Relaxed crystal structures

RbK2Ag3As2 (R-3m), relaxed in r2SCAN+rVV10:
{"group": "R-3m", "cell": {"a": 5.948, "c": 21.439}, "sites": [["Rb", "3a", 0, 0, 0], ["K", "6c", 0, 0, 0.4091], ["Ag", "9d", 0.5, 0, 0.5], ["As", "6c", 0, 0, 0.2546]]}

KAs (P212121), relaxed in r2SCAN+rVV10:
{"group": "P2_12_12_1", "cell": {"a": 6.619, "b": 6.398, "c": 11.523}, "sites": [["K", "4a", 0.4059, 0.9212, 0.0342], ["K", "4a", 0.1425, 0.654, 0.3329], ["As", "4a", 0.3133, 0.1585, 0.2818], ["As", "4a", 0.4272, 0.4226, 0.136]]}

Rb2AgAs (Cmcm), relaxed in r2SCAN+rVV10:
{"group": "Cmcm", "cell": {"a": 10.402, "b": 8.039, "c": 6.133}, "sites": [["Rb", "8g", 0.1706, 0.6426, 0.25], ["Ag", "4a", 0, 0, 0], ["As", "4c", 0, 0.2512, 0.25]]}

RbKAgAs (Ama2), relaxed in r2SCAN+rVV10:
{"group": "Ama2", "cell": {"a": 6.048, "b": 7.969, "c": 10.159}, "sites": [["K", "4b", 0.25, 0.6434, 0.168], ["Rb", "4b", 0.25, 0.6419, 0.8267], ["Ag", "4a", 0, 0, -0.0006], ["As", "4b", 0.25, 0.2553, -0.0045]]}

K3As7 (P1), relaxed in r2SCAN+rVV10:
{"group": "P1", "cell": {"a": 7.703, "b": 8.344, "c": 8.493, "alpha": 49.01, "beta": 52.84, "gamma": 71.65}, "sites": [["K", "1a", 0.21, 0.736, 0.528], ["K", "1a", 0.7346, 0.3203, 0.4322], ["K", "1a", 0.4742, 0.4514, -0.0124], ["As", "1a", 0.3426, -0.0922, -0.0734], ["As", "1a", 0.2398, 0.1882, -0.0257], ["As", "1a", 1.0458, 0.6252, 0.3253], ["As", "1a", 0.2447, 0.0382, 0.6426], ["As", "1a", 0.8804, 0.1943, 0.0753], ["As", "1a", 0.7466, 0.8134, 0.319], ["As", "1a", 0.8774, 0.0848, 0.8646]]}

Rb3As7 (P21), relaxed in r2SCAN+rVV10:
{"group": "P2_1", "cell": {"a": 7.496, "b": 7.39, "c": 11.985, "beta": 92.31}, "sites": [["Rb", "2a", 0.8262, 0.28, 0.4292], ["Rb", "2a", 0.2807, 0.8054, 0.0461], ["Rb", "2a", 0.6479, 0.743, 0.3031], ["As", "2a", 0.3625, 0.1535, 0.3728], ["As", "2a", 0.5232, 0.1865, 0.202], ["As", "2a", 0.2493, 0.4574, 0.3782], ["As", "2a", 0.1168, 0.9652, 0.3053], ["As", "2a", 0.2897, 0.2866, 0.0791], ["As", "2a", 0.0887, 0.4675, 0.205], ["As", "2a", 0.0139, 0.147, 0.1557]]}

Rb3As7 (P-1), relaxed in r2SCAN+rVV10:
{"group": "P-1", "cell": {"a": 7.951, "b": 8.311, "c": 10.908, "alpha": 92.76, "beta": 88.96, "gamma": 106.92}, "sites": [["Rb", "2i", 0.8106, 0.2174, 0.4451], ["Rb", "2i", 0.2677, 0.8137, 0.0678], ["Rb", "2i", 0.6747, 0.6475, 0.2705], ["As", "2i", 0.3368, 0.1677, 0.3903], ["As", "2i", 0.5152, 0.207, 0.2061], ["As", "2i", 0.2685, 0.4324, 0.408], ["As", "2i", 0.0647, 0.9777, 0.3109], ["As", "2i", 0.3264, 0.2882, 0.0726], ["As", "2i", 0.1483, 0.4313, 0.2128], ["As", "2i", 0.0235, 0.128, 0.1435]]}

K3As7 (P-1), relaxed in r2SCAN+rVV10:
{"group": "P-1", "cell": {"a": 7.673, "b": 8.165, "c": 10.542, "alpha": 91.74, "beta": 88.75, "gamma": 106.73}, "sites": [["K", "2i", 0.8144, 0.22, 0.4471], ["K", "2i", 0.2781, 0.8312, 0.0791], ["K", "2i", 0.6842, 0.6369, 0.2722], ["As", "2i", 0.3353, 0.1684, 0.3918], ["As", "2i", 0.5264, 0.2116, 0.203], ["As", "2i", 0.2688, 0.4405, 0.4064], ["As", "2i", 0.053, 0.9805, 0.3097], ["As", "2i", 0.3345, 0.2974, 0.0623], ["As", "2i", 0.1474, 0.4428, 0.2038], ["As", "2i", 0.0196, 0.1372, 0.1335]]}

RbK2As7 (P-1), relaxed in r2SCAN+rVV10:
{"group": "P-1", "cell": {"a": 7.719, "b": 7.974, "c": 10.788, "alpha": 91.5, "beta": 88.97, "gamma": 103.66}, "sites": [["K", "2i", 0.822, 0.2229, 0.4441], ["K", "2i", 0.2754, 0.8293, 0.0686], ["Rb", "2i", 0.6764, 0.6512, 0.2691], ["As", "2i", 0.3365, 0.1577, 0.3921], ["As", "2i", 0.5266, 0.1948, 0.2092], ["As", "2i", 0.2641, 0.4357, 0.4066], ["As", "2i", 0.0655, 0.9765, 0.3074], ["As", "2i", 0.3402, 0.2939, 0.0707], ["As", "2i", 0.151, 0.4478, 0.2073], ["As", "2i", 0.0299, 0.1421, 0.1372]]}

RbK2As7 (P-1), relaxed in r2SCAN+rVV10:
{"group": "P-1", "cell": {"a": 7.717, "b": 8.304, "c": 10.697, "alpha": 92.5, "beta": 89.01, "gamma": 107.9}, "sites": [["K", "2i", 0.8089, 0.2167, 0.4472], ["Rb", "2i", 0.2746, 0.8168, 0.0778], ["K", "2i", 0.6796, 0.6368, 0.2762], ["As", "2i", 0.3357, 0.1753, 0.3958], ["As", "2i", 0.5199, 0.2178, 0.2081], ["As", "2i", 0.2633, 0.4395, 0.4096], ["As", "2i", 0.0525, 0.9787, 0.3182], ["As", "2i", 0.3219, 0.2911, 0.07], ["As", "2i", 0.134, 0.4288, 0.211], ["As", "2i", 0.0107, 0.123, 0.1435]]}

RbK2As7 (P1), relaxed in r2SCAN+rVV10:
{"group": "P1", "cell": {"a": 9.891, "b": 10.831, "c": 11.892, "alpha": 90.15, "beta": 90.05, "gamma": 89.49}, "sites": [["K", "1a", 0, 0, 0], ["K", "1a", -0.0438, 0.4033, 0.0537], ["Rb", "1a", 0.1151, 0.1209, 0.3517], ["Rb", "1a", 0.1882, 0.7136, 0.8192], ["K", "1a", 0.4051, 0.4925, 0.5174], ["K", "1a", 0.4538, 0.836, 0.0645], ["K", "1a", 0.4923, 0.9347, 0.5217], ["K", "1a", 0.4996, 0.3017, 0.0834], ["Rb", "1a", 0.6159, 0.2384, 0.7708], ["Rb", "1a", 0.8095, 0.6796, 0.2761], ["K", "1a", 0.8731, 0.8067, 0.6126], ["K", "1a", 0.9713, 0.38, 0.5597], ["As", "1a", -0.006, 0.2397, 0.8147], ["As", "1a", 0.107, 0.6356, 0.4524], ["As", "1a", 0.1269, 0.8201, 0.1936], ["As", "1a", 0.1391, 0.4858, 0.3091], ["As", "1a", 0.1603, 0.6191, 0.1287], ["As", "1a", 0.2555, 0.0335, 0.7033], ["As", "1a", 0.2034, 0.3619, 0.7576], ["As", "1a", 0.2075, 0.2454, 0.9361], ["As", "1a", 0.2338, 0.8047, 0.3756], ["As", "1a", 0.3021, 0.2318, 0.6204], ["As", "1a", 0.3267, 0.0618, 0.8963], ["As", "1a", 0.3656, 0.538, 0.2249], ["As", "1a", 0.4478, 0.7077, 0.3256], ["As", "1a", 0.4655, 0.0819, 0.2712], ["As", "1a", 0.4842, 0.5524, 0.9104], ["As", "1a", 0.5373, 0.2516, 0.3791], ["As", "1a", 0.5194, 0.6548, 0.7325], ["As", "1a", 0.6028, 0.8531, 0.7911], ["As", "1a", 0.6973, 0.589, 0.9907], ["As", "1a", 0.6856, 0.9972, 0.2222], ["As", "1a", 0.7168, 0.544, 0.6665], ["As", "1a", 0.7463, 0.1774, 0.4764], ["As", "1a", 0.7606, 0.3182, 0.3026], ["As", "1a", 0.7838, 0.7837, 0.9039], ["As", "1a", 0.7968, 0.9816, 0.4015], ["As", "1a", 0.8025, 0.1763, 0.1548], ["As", "1a", 0.8579, 0.577, 0.8235], ["As", "1a", 1.0132, 0.0532, 0.7155]]}
